Relaxed point defects in NaCuZnTe2 (P3m1)

Each is one defect in a periodic cell, named by the atoms that it adds and removes. Nearby atoms may have rearranged, and its site needn't be the most stable one. Unless it was free, the lattice is the bulk crystal's, which may come from another functional.

One interstitial H atom (Cu10HNa10Te20Zn10, charge +1), loosely relaxed in r2SCAN:
51
Lattice="-6.5429 -3.7776 -7.8278 -10.9049 3.7776 0 4.362 7.5551 -7.8278" pbc="T T T"
Te -4.409 2.461 -13.551
Te -10.914 6.266 -13.586
Te -6.587 6.318 -13.592
Zn -4.529 4.943 -12.629
Zn -13.097 5.032 -12.567
Zn -8.738 5.022 -12.578
Zn -10.743 8.726 -12.581
Te -4.349 5.037 -9.992
Cu -2.181 6.308 -9.964
Te -10.92 1.27 -9.921
Te -8.714 5.036 -9.931
Te -13.066 5.06 -9.92
Te 0.014 5.052 -9.943
Te -6.538 8.805 -9.903
Te -6.539 1.249 -9.812
Cu -13.101 2.536 -9.788
Cu -8.731 2.516 -9.8
Cu -4.361 2.522 -9.798
Cu -10.888 6.311 -9.828
Cu -6.536 6.288 -9.832
Cu 2.188 6.311 -9.771
Cu -6.543 -1.251 -9.25
Na -10.894 3.806 -7.854
Na -2.155 3.811 -7.863
Na -4.338 7.514 -7.86
Na -13.094 0.018 -7.847
Na -8.887 0.132 -7.794
Na -4.179 0.11 -7.805
Na -6.552 3.806 -7.838
Na -8.731 7.52 -7.844
Na -0.034 7.537 -7.849
Na -6.562 11.145 -7.791
H -6.489 -1.286 -7.439
Te -4.317 2.542 -5.724
Te -0.014 2.517 -5.663
Te -13.055 2.557 -5.701
Te -8.752 2.582 -5.708
Te -6.569 6.293 -5.705
Te -2.174 6.288 -5.71
Te -6.55 -1.259 -5.628
Zn -6.538 1.465 -4.78
Zn -10.889 1.271 -4.72
Zn -0.037 4.998 -4.655
Zn -4.373 5.073 -4.747
Zn -2.16 1.289 -4.642
Zn -8.75 5.095 -4.644
Te -6.543 1.274 -2.15
Te -2.159 1.283 -1.974
Te -8.74 5.052 -1.966
Cu -8.733 2.527 -1.948
Cu -4.363 2.523 -1.95

One interstitial H atom (Cu10HNa10Te20Zn10, charge -1), loosely relaxed in r2SCAN:
51
Lattice="-6.5429 -3.7776 -7.8278 -10.9049 3.7776 0 4.362 7.5551 -7.8278" pbc="T T T"
Te -4.381 2.534 -13.591
Te -10.887 6.314 -13.582
Te -6.563 6.306 -13.556
Zn -13.087 5.03 -12.656
Zn -4.384 5.043 -12.581
Zn -8.732 5.045 -12.537
Zn -0.109 4.97 -12.44
Cu 2.175 6.295 -10.174
Te -10.95 1.29 -10.092
Te -13.105 4.975 -10.056
Te -6.541 1.252 -9.939
Te -8.754 5.022 -9.886
Te -4.385 5.025 -9.925
Cu -6.517 -1.265 -9.777
Cu -8.754 2.491 -9.819
Cu -4.346 2.494 -9.817
Te -0.049 4.993 -9.784
Te -6.499 8.783 -9.76
Cu -10.965 6.238 -9.691
Cu -2.215 6.301 -9.711
Cu -6.574 6.262 -9.625
Cu -13.119 2.489 -9.376
Na -8.776 0.046 -7.88
Na -6.561 3.717 -7.856
Na -2.24 3.71 -7.876
Na 0.047 7.538 -7.876
Na -4.222 -0.124 -7.754
Na -13.114 0.174 -7.752
H -13.155 2.46 -7.807
Na -8.75 7.616 -7.848
Na -4.338 7.565 -7.821
Na -11.145 3.608 -7.685
Te -8.74 2.462 -5.768
Te -4.367 2.473 -5.784
Te -0.055 2.518 -5.795
Te -6.565 6.284 -5.848
Te -2.166 6.32 -5.78
Te -6.541 -1.275 -5.722
Te -13.073 2.526 -5.034
Zn -8.753 5.027 -4.863
Zn -4.372 5.037 -4.861
Zn -0.008 5.043 -4.77
Zn -6.537 1.252 -4.736
Zn -10.796 1.183 -4.588
Zn -2.191 1.401 -4.606
Te -8.725 5.032 -2.273
Te -6.528 1.269 -2.085
Te -2.19 1.313 -1.942
Cu -8.708 2.54 -1.937
Cu -4.377 2.578 -1.932
Na -10.899 3.784 -0.063
